Relaxed structures from a DFT study of a Si dangling bond (backed by three Si, a model of the Pb1 centre) near the interface of SiO2 on Si(001) under 1.5% biaxial compression

They can include metastable forms and reference structures, such as a clean host or a free molecule. Learned potentials proposed many of the starting structures, and made any amorphous part.

A periodic cell (H5O69Si133, charge -1), relaxed in r2SCAN:
207
Lattice="10.7253 0 0 0 10.7253 0 0.5164 0.1638 30.357" pbc="T T T"
O 2.779 8.049 0.13
O 8.192 2.652 0.223
Si 4.366 4.015 0.609
Si 1.632 6.966 0.598
Si 3.893 9.165 0.611
Si 1.276 1.285 0.717
Si 7.147 1.504 0.777
Si 9.306 3.714 0.812
Si 7.337 7.24 0.773
Si 9.007 8.942 0.77
Si 2.784 5.291 1.838
Si 2.806 0.033 1.966
Si 8.214 5.422 1.985
Si 0.107 8.066 1.989
Si 5.495 8.071 1.961
Si 5.605 2.709 2.073
Si 8.186 10.662 2.132
Si 0.038 2.569 2.195
Si 1.479 4.009 3.348
Si 4.158 6.632 3.278
Si 4.173 1.351 3.361
Si 6.899 4.083 3.429
Si 9.582 6.675 3.413
Si 1.457 9.417 3.367
Si 6.741 9.4 3.448
Si 9.492 1.233 3.561
Si 2.821 2.683 4.74
Si 2.823 8.012 4.671
Si 8.165 8.027 4.742
Si 5.455 0.025 4.816
Si 8.177 2.682 4.815
Si 0.177 5.336 4.783
Si 5.484 5.371 4.76
Si 0.163 10.668 4.861
Si 4.158 4.018 6.137
Si 1.512 6.703 6.126
Si 6.835 6.701 6.145
Si 4.12 9.351 6.125
Si 1.493 1.342 6.159
Si 6.82 1.355 6.178
Si 9.553 3.997 6.163
Si 9.499 9.337 6.172
Si 5.488 2.692 7.537
Si 8.188 5.34 7.504
Si 2.833 5.364 7.524
Si 0.142 8.007 7.515
Si 5.487 8.045 7.517
Si 2.806 10.701 7.519
Si 8.176 10.72 7.531
Si 0.149 2.661 7.553
Si 4.144 1.334 8.879
Si 9.514 1.325 8.931
Si 1.498 4.012 8.904
Si 6.856 4.014 8.904
Si 4.169 6.7 8.922
Si 9.537 6.663 8.884
Si 1.46 9.365 8.899
Si 6.82 9.39 8.902
Si 8.177 8.01 10.223
Si 2.84 2.675 10.28
Si 8.17 2.674 10.312
Si 10.873 5.332 10.274
Si 5.529 5.354 10.283
Si 2.808 8.046 10.29
Si 10.86 10.697 10.292
Si 5.473 10.751 10.264
Si 1.497 1.328 11.642
Si 9.484 9.331 11.617
Si 6.769 1.36 11.682
Si 4.202 4.01 11.663
Si 9.543 4.012 11.676
Si 1.491 6.662 11.658
Si 6.875 6.694 11.657
Si 4.14 9.429 11.652
Si 8.09 10.652 12.943
Si 10.897 2.651 13.015
Si 2.88 5.346 13.03
Si 10.798 7.959 12.987
Si 5.514 8.079 12.959
Si 5.484 2.719 13.148
Si 8.21 5.359 13.065
Si 2.82 10.76 13.079
Si 9.424 1.284 14.219
Si 1.419 9.309 14.285
Si 1.544 3.99 14.385
Si 4.241 6.761 14.361
Si 6.798 9.358 14.424
Si 6.9 4.062 14.508
Si 9.546 6.66 14.499
Si 4.123 1.378 14.555
Si 10.728 10.62 15.56
Si 8.337 2.674 15.738
Si 2.781 8.041 15.66
Si 10.901 5.227 15.778
Si 5.716 5.644 15.822
Si 8.164 8.044 15.828
Si 5.506 10.73 15.842
Si 2.959 2.91 15.957
O 0.981 1.002 16.256
Si 4.171 4.534 17.048
Si 1.748 6.449 17.02
Si 7.166 1.159 17.084
Si 3.932 9.48 17.065
Si 9.291 9.61 17.099
Si 9.767 3.787 17.206
Si 0.651 2.124 17.413
O 2.206 2.667 17.448
Si 6.834 6.991 17.469
O 2.998 5.55 17.585
O 8.213 10.733 17.623
H 3.002 10.423 17.751
O 6.614 1.929 18.42
O 4.941 3.977 18.372
O 1.106 7.134 18.356
O 9.847 8.875 18.46
Si 5.276 8.385 18.591
O 10.949 1.196 18.699
Si 6.202 3.321 19.122
O 7.46 4.333 19.246
O 9.479 6.321 19.214
Si 10.511 7.565 19.154
Si 7.913 5.892 19.351
O 5.867 9.656 19.484
O 4.643 7.366 19.734
Si 10.672 1.235 20.276
O 5.706 3.017 20.617
O 10.97 7.992 20.649
O 9.095 1.153 20.701
O 0.549 2.605 20.854
O 7.622 6.268 20.936
O 0.666 10.649 20.92
O 4.474 0.732 21.017
Si 5.505 10.216 20.962
O 3.128 2.943 21.284
Si 4.449 7.488 21.339
Si 4.573 2.281 21.479
Si 10.781 9.3 21.569
O 1.421 4.899 21.722
O 2.926 7.123 21.723
O 6.857 10.731 21.659
Si 8.43 0.21 21.842
Si 1.636 3.283 21.812
O 4.816 9.002 21.789
O 9.183 9.503 21.797
O 5.387 6.475 22.172
Si 6.91 5.984 22.36
Si 2.22 5.979 22.609
O 6.928 4.424 22.823
O 5.085 2.455 23.015
O 0.781 9.089 22.992
O 8.655 0.856 23.306
O 1.362 2.701 23.298
O 3.354 5.133 23.399
O 7.563 6.836 23.583
O 1.291 6.636 23.75
Si 6.121 3.417 23.81
H 1.858 3.052 24.043
Si 0.629 8.036 24.196
O 9.814 7.747 24.502
Si 7.983 1.126 24.739
O 7.119 2.487 24.67
O 5.301 4.312 24.889
Si 3.85 5.007 24.917
Si 8.424 7.09 24.923
O 7.045 10.592 25.182
O 1.316 8.638 25.508
O 2.736 4.046 25.607
O 3.938 6.449 25.628
O 8.644 5.686 25.721
O 9.183 1.333 25.802
O 7.744 8.142 25.954
O 5.256 8.731 26.044
Si 6.738 9.379 26.211
H 2.81 10.527 26.27
O 0.731 2.593 26.47
Si 4.39 7.539 26.733
Si 2.064 9.356 26.739
Si 9.959 2.162 26.938
Si 2.014 3.458 26.921
Si 8.829 5.12 27.226
O 9.156 3.533 27.251
O 3.084 8.246 27.368
O 3.058 2.491 27.681
O 5.182 4.082 27.71
O 6.873 9.974 27.72
O 0.984 9.82 27.845
O 1.638 4.693 27.887
O 10.044 5.942 27.944
O 5.24 6.751 27.87
O 5.355 1.387 28.011
O 7.471 5.35 28.058
O 10.096 1.182 28.223
Si 4.518 2.729 28.323
Si 5.904 5.374 28.398
Si 6.097 0.173 28.796
Si 0.571 5.435 28.845
Si 10.802 10.616 28.91
O 9.725 9.585 29.548
O 1.341 6.629 29.607
O 5.019 9.992 29.596
H 7.58 7.171 29.695
O 7.127 0.852 29.827
O 4.411 2.993 29.917
O 10.726 4.362 29.901
O 5.696 5.258 30.009
H 2.307 2.44 30.127
O 0.953 0.359 30.179

A periodic cell (H5O69Si133, net moment 1 μB), relaxed in r2SCAN:
207
Lattice="10.7253 0 0 0 10.7253 0 0.5164 0.1638 30.357" pbc="T T T"
O 2.769 8.051 0.136
O 8.179 2.653 0.224
Si 4.356 4.011 0.614
Si 1.621 6.966 0.596
Si 3.883 9.167 0.611
Si 1.268 1.282 0.714
Si 7.138 1.503 0.778
Si 9.295 3.715 0.806
Si 7.324 7.242 0.774
Si 8.995 8.943 0.773
Si 2.772 5.292 1.838
Si 2.798 0.035 1.967
Si 8.203 5.423 1.982
Si 0.096 8.067 1.988
Si 5.483 8.073 1.962
Si 5.594 2.706 2.076
Si 8.176 10.663 2.135
Si 10.751 2.569 2.19
Si 1.463 4.011 3.346
Si 4.144 6.635 3.277
Si 4.161 1.353 3.363
Si 6.886 4.086 3.426
Si 9.568 6.678 3.41
Si 1.443 9.42 3.363
Si 6.726 9.403 3.449
Si 9.48 1.238 3.56
Si 2.807 2.686 4.738
Si 2.807 8.015 4.668
Si 8.151 8.03 4.739
Si 5.441 0.028 4.817
Si 8.162 2.687 4.813
Si 0.16 5.339 4.781
Si 5.47 5.374 4.757
Si 0.149 10.67 4.859
Si 4.143 4.023 6.133
Si 1.495 6.707 6.122
Si 6.819 6.706 6.142
Si 4.102 9.355 6.122
Si 1.478 1.346 6.156
Si 6.804 1.361 6.176
Si 9.533 4.004 6.162
Si 9.483 9.341 6.168
Si 0.131 2.665 7.545
Si 5.471 2.697 7.534
Si 8.167 5.347 7.506
Si 2.817 5.369 7.518
Si 5.47 8.049 7.512
Si 10.85 8.012 7.512
Si 2.789 10.705 7.518
Si 8.16 10.724 7.526
Si 4.126 1.341 8.876
Si 9.498 1.331 8.923
Si 1.479 4.016 8.895
Si 6.833 4.02 8.907
Si 4.151 6.706 8.916
Si 9.519 6.67 8.884
Si 1.441 9.371 8.896
Si 6.802 9.396 8.895
Si 8.157 8.02 10.219
Si 2.816 2.679 10.274
Si 8.155 2.678 10.305
Si 10.857 5.335 10.266
Si 5.502 5.361 10.283
Si 2.791 8.051 10.284
Si 10.842 10.708 10.287
Si 5.457 10.758 10.259
Si 1.48 1.333 11.643
Si 1.471 6.664 11.649
Si 6.856 6.701 11.647
Si 9.465 9.348 11.611
Si 4.122 9.436 11.643
Si 6.755 1.367 11.675
Si 4.165 4.016 11.661
Si 9.53 4.014 11.668
Si 5.496 8.087 12.945
Si 8.071 10.663 12.949
Si 10.881 2.66 13.019
Si 2.853 5.357 13.041
Si 8.195 5.361 13.046
Si 10.785 7.974 12.966
Si 5.454 2.72 13.129
Si 2.804 10.762 13.077
Si 9.432 1.276 14.231
Si 1.406 9.306 14.279
Si 1.531 3.98 14.409
Si 4.224 6.776 14.353
Si 6.774 9.361 14.417
Si 4.113 1.378 14.549
Si 6.852 4.088 14.475
Si 9.509 6.692 14.468
Si 10.72 10.596 15.572
Si 8.215 2.632 15.699
Si 2.782 8.059 15.664
Si 10.922 5.336 15.757
Si 5.699 5.667 15.808
Si 8.137 8.051 15.817
Si 5.479 10.717 15.841
Si 2.977 2.91 15.966
O 1.005 0.947 16.287
Si 9.873 3.663 16.937
Si 4.186 4.541 17.048
Si 7.129 1.11 17.108
Si 1.785 6.48 17.052
Si 3.924 9.479 17.089
Si 9.279 9.586 17.1
Si 0.731 2.041 17.46
O 2.252 2.626 17.475
Si 6.824 6.993 17.462
O 3.001 5.536 17.601
O 8.217 10.724 17.627
H 3 10.419 17.785
O 4.987 3.983 18.35
O 6.6 1.891 18.439
O 1.133 7.148 18.382
O 9.829 8.836 18.452
Si 5.284 8.387 18.605
O 10.939 1.2 18.74
Si 6.247 3.32 19.098
O 7.562 4.285 19.091
O 9.503 6.252 19.128
Si 10.505 7.534 19.152
Si 7.926 5.865 19.314
O 5.892 9.664 19.471
O 4.662 7.37 19.746
Si 10.702 1.217 20.333
O 5.781 3.094 20.613
O 9.127 1.166 20.749
O 10.913 7.943 20.659
O 4.526 0.799 20.947
O 0.623 2.579 20.872
O 7.633 6.187 20.895
Si 5.517 10.25 20.942
O 0.673 10.596 20.913
O 3.194 3.007 21.243
Si 4.464 7.52 21.353
Si 4.633 2.335 21.455
Si 10.764 9.262 21.579
O 2.949 7.122 21.733
O 6.868 10.746 21.652
Si 1.708 3.285 21.824
O 1.443 4.895 21.757
O 4.784 9.057 21.759
O 9.171 9.494 21.799
Si 8.437 0.209 21.871
O 5.447 6.553 22.187
Si 6.95 5.996 22.36
Si 2.251 5.981 22.635
O 6.934 4.449 22.85
O 5.125 2.47 22.996
O 0.774 9.056 22.988
O 8.663 0.836 23.336
O 1.479 2.656 23.293
O 3.402 5.144 23.407
O 7.674 6.852 23.533
Si 6.139 3.426 23.83
O 1.327 6.636 23.778
H 1.927 3.03 24.059
Si 0.668 8.038 24.229
O 9.868 7.746 24.596
O 7.139 2.492 24.677
Si 7.981 1.118 24.766
O 5.307 4.296 24.915
Si 3.861 5.001 24.939
Si 8.453 7.093 24.932
O 7.023 10.597 25.191
O 1.399 8.691 25.486
O 2.729 4.04 25.599
O 8.623 5.679 25.722
O 3.942 6.437 25.657
O 9.179 1.314 25.829
O 7.726 8.141 25.929
O 5.242 8.728 26.055
Si 6.724 9.375 26.215
H 2.856 10.552 26.363
O 0.727 2.59 26.468
Si 4.388 7.534 26.759
Si 2.092 9.371 26.772
Si 2.01 3.455 26.921
Si 9.96 2.158 26.953
Si 8.823 5.116 27.228
O 9.153 3.53 27.253
O 3.083 8.236 27.4
O 3.057 2.491 27.679
O 5.177 4.085 27.72
O 6.868 9.966 27.725
O 0.968 9.807 27.845
O 1.634 4.691 27.884
O 10.042 5.942 27.934
O 5.248 6.754 27.892
O 5.355 1.389 28.015
O 7.472 5.344 28.071
O 10.107 1.189 28.243
Si 4.514 2.728 28.326
Si 5.905 5.371 28.412
Si 6.091 0.17 28.798
Si 0.565 5.435 28.84
Si 10.799 10.609 28.918
O 1.333 6.628 29.607
O 9.713 9.587 29.554
O 5.009 9.993 29.597
H 7.565 7.176 29.696
O 7.121 0.843 29.833
O 4.4 2.99 29.921
O 10.715 4.364 29.897
O 5.696 5.251 30.023
H 2.291 2.436 30.118
O 0.957 0.338 30.188

A periodic cell (H5O69Si133, charge +1), relaxed in r2SCAN:
207
Lattice="10.7253 0 0 0 10.7253 0 0.5164 0.1638 30.357" pbc="T T T"
O 2.764 8.049 0.141
O 8.171 2.652 0.228
Si 4.352 4.007 0.61
Si 1.615 6.964 0.595
Si 3.877 9.167 0.609
Si 1.263 1.276 0.706
Si 7.132 1.5 0.778
Si 9.289 3.714 0.802
Si 7.317 7.24 0.772
Si 8.987 8.942 0.771
Si 2.768 5.29 1.837
Si 2.793 0.036 1.966
Si 8.195 5.422 1.98
Si 0.088 8.066 1.987
Si 5.478 8.073 1.962
Si 5.586 2.703 2.076
Si 8.17 10.662 2.138
Si 10.747 2.566 2.184
Si 1.455 4.011 3.342
Si 4.136 6.636 3.275
Si 4.152 1.352 3.363
Si 6.876 4.087 3.422
Si 9.558 6.679 3.407
Si 1.435 9.422 3.359
Si 6.717 9.405 3.45
Si 9.473 1.241 3.558
Si 2.798 2.686 4.735
Si 2.798 8.017 4.665
Si 8.141 8.03 4.737
Si 5.431 0.029 4.818
Si 8.152 2.689 4.81
Si 0.149 5.339 4.778
Si 5.462 5.375 4.755
Si 0.141 10.67 4.856
Si 4.133 4.025 6.129
Si 1.484 6.708 6.117
Si 6.808 6.708 6.141
Si 4.09 9.358 6.121
Si 1.468 1.348 6.153
Si 6.795 1.364 6.173
Si 9.518 4.011 6.161
Si 9.472 9.343 6.165
Si 5.461 2.701 7.532
Si 10.843 2.669 7.537
Si 2.806 5.372 7.513
Si 8.15 5.352 7.511
Si 10.839 8.012 7.508
Si 5.457 8.052 7.51
Si 2.778 10.709 7.518
Si 8.148 10.727 7.522
Si 4.118 1.345 8.873
Si 9.485 1.337 8.915
Si 1.466 4.019 8.885
Si 6.812 4.025 8.914
Si 4.137 6.71 8.912
Si 9.506 6.677 8.884
Si 1.429 9.371 8.893
Si 6.789 9.4 8.89
Si 8.142 8.027 10.218
Si 2.801 2.683 10.267
Si 8.143 2.679 10.302
Si 10.847 5.336 10.261
Si 5.475 5.365 10.293
Si 2.78 8.054 10.282
Si 10.828 10.714 10.277
Si 5.446 10.759 10.257
Si 1.474 1.328 11.634
Si 1.454 6.668 11.643
Si 6.841 6.705 11.641
Si 4.111 9.438 11.639
Si 9.451 9.366 11.606
Si 6.74 1.375 11.672
Si 4.126 4.018 11.671
Si 9.519 4.016 11.659
Si 10.774 7.99 12.95
Si 5.483 8.089 12.942
Si 10.872 2.657 13.008
Si 8.185 5.361 13.033
Si 8.049 10.672 12.959
Si 5.428 2.722 13.119
Si 2.818 5.372 13.066
Si 2.796 10.762 13.079
Si 9.459 1.257 14.234
Si 1.407 9.294 14.275
Si 1.511 3.94 14.44
Si 6.824 4.1 14.448
Si 9.485 6.716 14.438
Si 4.219 6.778 14.36
Si 6.762 9.356 14.419
Si 4.109 1.374 14.549
Si 10.727 10.568 15.586
Si 8.152 2.614 15.674
Si 2.793 8.071 15.675
Si 10.923 5.422 15.757
Si 5.699 5.672 15.808
Si 8.123 8.045 15.817
Si 5.469 10.709 15.845
Si 2.995 2.901 15.985
O 1.032 0.894 16.318
Si 9.97 3.576 16.649
Si 7.124 1.071 17.129
Si 4.209 4.534 17.057
Si 1.83 6.495 17.085
Si 3.93 9.48 17.115
Si 9.28 9.559 17.102
Si 0.773 1.997 17.475
O 2.276 2.602 17.5
Si 6.833 6.979 17.47
O 3.017 5.519 17.617
O 8.227 10.703 17.63
H 3.008 10.416 17.818
O 5.03 3.973 18.341
O 6.616 1.871 18.445
O 1.153 7.139 18.404
O 9.838 8.806 18.443
Si 5.303 8.386 18.621
O 10.873 1.26 18.75
O 7.626 4.25 19.03
Si 6.287 3.31 19.096
O 9.528 6.217 19.104
Si 10.513 7.515 19.164
Si 7.951 5.836 19.308
O 5.91 9.671 19.467
O 4.683 7.369 19.753
Si 10.701 1.235 20.363
O 5.828 3.111 20.612
O 10.9 7.932 20.668
O 9.135 1.2 20.792
O 4.546 0.825 20.917
O 0.669 2.579 20.875
O 7.643 6.139 20.881
Si 5.526 10.268 20.939
O 0.666 10.586 20.876
O 3.234 3.045 21.217
Si 4.662 2.356 21.447
Si 4.48 7.531 21.365
Si 10.757 9.264 21.576
O 2.967 7.127 21.732
O 4.783 9.078 21.747
O 6.872 10.766 21.65
Si 1.751 3.297 21.827
O 1.46 4.902 21.764
O 9.165 9.503 21.781
Si 8.438 0.219 21.894
O 5.482 6.582 22.192
Si 6.974 5.995 22.367
Si 2.265 5.993 22.644
O 6.937 4.455 22.867
O 5.143 2.474 22.988
O 0.767 9.073 22.982
O 1.544 2.644 23.285
O 8.666 0.818 23.365
O 3.417 5.16 23.413
O 7.731 6.857 23.51
Si 6.144 3.427 23.844
O 1.335 6.658 23.773
H 1.96 3.027 24.065
Si 0.682 8.061 24.235
O 9.89 7.767 24.63
O 7.146 2.491 24.684
Si 7.976 1.112 24.791
O 5.302 4.286 24.926
Si 8.472 7.1 24.933
Si 3.86 5 24.952
O 7.006 10.598 25.201
O 1.44 8.728 25.467
O 2.717 4.038 25.593
O 8.629 5.683 25.718
O 3.938 6.431 25.675
O 9.17 1.304 25.855
O 7.715 8.139 25.914
O 5.231 8.724 26.067
Si 6.714 9.369 26.22
H 2.877 10.568 26.414
O 0.722 2.586 26.472
Si 4.38 7.532 26.776
Si 2.101 9.383 26.784
Si 2.005 3.451 26.92
Si 9.956 2.159 26.967
Si 8.823 5.119 27.226
O 9.149 3.533 27.256
O 3.072 8.232 27.415
O 3.06 2.49 27.672
O 5.18 4.085 27.724
O 6.866 9.956 27.731
O 0.949 9.804 27.836
O 1.635 4.686 27.888
O 10.043 5.944 27.931
O 5.241 6.755 27.91
O 5.358 1.388 28.017
O 7.471 5.353 28.067
O 10.109 1.199 28.264
Si 4.515 2.727 28.324
Si 5.907 5.372 28.416
Si 6.088 0.166 28.798
Si 0.563 5.433 28.837
Si 10.794 10.606 28.919
O 1.33 6.625 29.609
O 9.705 9.587 29.556
O 5.001 9.992 29.597
H 7.557 7.176 29.695
O 7.116 0.834 29.839
O 4.392 2.988 29.921
O 10.708 4.365 29.896
O 5.703 5.244 30.029
H 2.28 2.429 30.107
O 0.961 0.318 30.192

A periodic cell (H5O69Si133, charge +1), relaxed in HSE06:
207
Lattice="10.7253 0 0 0 10.7253 0 0.5164 0.1638 30.357" pbc="T T T"
O 2.778 8.056 0.172
O 8.178 2.667 0.262
Si 4.365 4.03 0.625
Si 1.632 6.972 0.623
Si 3.89 9.172 0.64
Si 1.275 1.28 0.729
Si 7.141 1.514 0.801
Si 9.298 3.725 0.833
Si 7.337 7.254 0.808
Si 9.006 8.958 0.794
Si 2.787 5.306 1.863
Si 2.796 0.034 1.991
Si 8.207 5.431 2.01
Si 0.1 8.074 2.007
Si 5.492 8.081 1.988
Si 5.591 2.715 2.089
Si 10.76 2.572 2.204
Si 8.18 10.674 2.156
Si 4.151 6.646 3.299
Si 4.16 1.361 3.375
Si 1.469 4.018 3.357
Si 6.882 4.094 3.44
Si 9.572 6.688 3.428
Si 1.443 9.425 3.383
Si 6.73 9.414 3.466
Si 9.485 1.248 3.577
Si 2.808 2.693 4.748
Si 2.809 8.023 4.682
Si 8.152 8.038 4.749
Si 5.44 0.039 4.827
Si 8.161 2.696 4.82
Si 0.163 5.345 4.79
Si 5.473 5.382 4.772
Si 0.15 10.677 4.872
Si 4.143 4.03 6.14
Si 1.496 6.713 6.129
Si 4.101 9.367 6.129
Si 1.479 1.354 6.163
Si 6.805 1.371 6.181
Si 9.528 4.017 6.167
Si 6.82 6.716 6.151
Si 9.482 9.349 6.175
Si 5.471 2.706 7.536
Si 10.852 2.675 7.54
Si 2.816 5.376 7.519
Si 8.161 5.357 7.514
Si 10.849 8.018 7.511
Si 5.467 8.059 7.513
Si 2.79 10.714 7.524
Si 8.157 10.733 7.524
Si 9.494 1.342 8.914
Si 4.13 1.351 8.876
Si 1.474 4.022 8.885
Si 6.822 4.031 8.914
Si 4.145 6.717 8.912
Si 9.515 6.682 8.884
Si 1.437 9.376 8.893
Si 6.798 9.407 8.891
Si 8.151 8.033 10.211
Si 2.809 2.687 10.26
Si 8.15 2.682 10.297
Si 10.855 5.341 10.253
Si 5.483 5.372 10.286
Si 2.786 8.058 10.278
Si 10.836 10.719 10.271
Si 5.459 10.766 10.256
Si 1.485 1.331 11.624
Si 9.525 4.022 11.646
Si 1.458 6.673 11.637
Si 6.848 6.713 11.63
Si 4.117 9.444 11.628
Si 9.456 9.373 11.597
Si 6.752 1.38 11.673
Si 4.13 4.027 11.661
Si 10.777 7.995 12.936
Si 5.486 8.094 12.924
Si 10.878 2.661 12.984
Si 8.188 5.365 13.013
Si 8.062 10.673 12.954
Si 5.43 2.729 13.105
Si 2.825 5.38 13.054
Si 2.802 10.763 13.064
Si 9.475 1.27 14.225
Si 4.223 6.79 14.347
Si 1.41 9.3 14.259
Si 1.506 3.946 14.419
Si 6.817 4.119 14.427
Si 9.473 6.728 14.417
Si 6.759 9.361 14.402
Si 4.111 1.378 14.529
Si 8.137 2.619 15.633
Si 10.729 10.564 15.572
Si 10.928 5.45 15.723
Si 2.799 8.083 15.661
Si 5.699 5.685 15.795
Si 8.101 8.04 15.8
Si 5.474 10.719 15.825
Si 2.991 2.904 15.955
O 1.046 0.821 16.376
Si 10.011 3.551 16.522
Si 4.205 4.537 17.026
Si 7.13 1.08 17.106
Si 1.836 6.502 17.064
Si 3.943 9.489 17.1
Si 9.265 9.552 17.061
Si 0.783 1.992 17.453
O 2.278 2.603 17.466
Si 6.826 6.982 17.467
O 3.011 5.515 17.587
O 8.232 10.71 17.593
H 3.029 10.425 17.805
O 5.031 3.966 18.297
O 6.632 1.889 18.416
O 1.143 7.13 18.376
O 9.839 8.8 18.391
Si 5.303 8.396 18.612
O 10.834 1.386 18.764
O 7.612 4.266 19.023
Si 6.28 3.318 19.073
O 9.521 6.228 19.09
Si 10.508 7.522 19.133
Si 7.948 5.844 19.308
O 5.904 9.678 19.461
O 4.678 7.383 19.741
Si 10.68 1.28 20.374
O 5.8 3.116 20.579
O 10.901 7.963 20.625
O 9.12 1.228 20.812
O 0.647 10.613 20.83
O 4.543 0.83 20.905
O 0.65 2.597 20.935
O 7.657 6.143 20.883
Si 5.52 10.274 20.93
O 3.218 3.041 21.232
Si 4.653 2.359 21.433
Si 4.483 7.542 21.352
Si 10.753 9.289 21.538
O 6.867 10.764 21.643
O 2.978 7.121 21.72
O 4.771 9.089 21.734
O 9.164 9.517 21.747
O 1.461 4.909 21.807
Si 8.43 0.223 21.893
Si 1.75 3.306 21.867
O 5.498 6.608 22.175
Si 6.98 6.008 22.366
Si 2.276 6.012 22.658
O 6.921 4.47 22.857
O 0.763 9.096 22.942
O 5.152 2.476 22.965
O 1.564 2.653 23.324
O 8.658 0.787 23.374
O 3.426 5.183 23.428
O 7.73 6.854 23.522
Si 6.141 3.43 23.828
O 1.363 6.709 23.778
H 1.963 3.05 24.103
Si 0.683 8.105 24.212
O 9.894 7.79 24.593
O 7.155 2.501 24.653
Si 7.98 1.126 24.793
O 5.293 4.263 24.922
Si 8.485 7.125 24.934
Si 3.87 5.007 24.962
O 7.005 10.632 25.238
O 1.415 8.8 25.443
O 2.715 4.069 25.611
O 8.661 5.726 25.74
O 3.982 6.435 25.675
O 9.18 1.345 25.842
O 7.735 8.178 25.905
O 5.25 8.733 26.09
Si 6.725 9.391 26.242
H 2.885 10.588 26.423
O 0.732 2.605 26.489
Si 4.389 7.54 26.781
Si 2.097 9.405 26.773
Si 2.011 3.474 26.938
Si 9.963 2.181 26.968
Si 8.837 5.145 27.243
O 9.162 3.558 27.261
O 3.059 8.233 27.376
O 3.074 2.52 27.682
O 5.206 4.092 27.741
O 0.959 9.815 27.844
O 6.864 9.972 27.755
O 1.63 4.697 27.91
O 5.23 6.762 27.927
O 10.05 5.957 27.969
O 5.354 1.399 28.056
O 7.476 5.382 28.066
O 10.107 1.199 28.249
Si 4.524 2.748 28.344
Si 5.916 5.387 28.429
Si 6.094 0.18 28.828
Si 0.57 5.443 28.87
Si 10.803 10.621 28.921
O 1.349 6.623 29.642
O 9.727 9.602 29.58
O 5.021 10.004 29.638
H 7.58 7.177 29.734
O 7.124 0.853 29.861
O 4.388 3.026 29.934
O 10.716 4.382 29.931
O 5.719 5.259 30.04
O 0.97 0.355 30.183
H 2.327 2.436 30.156
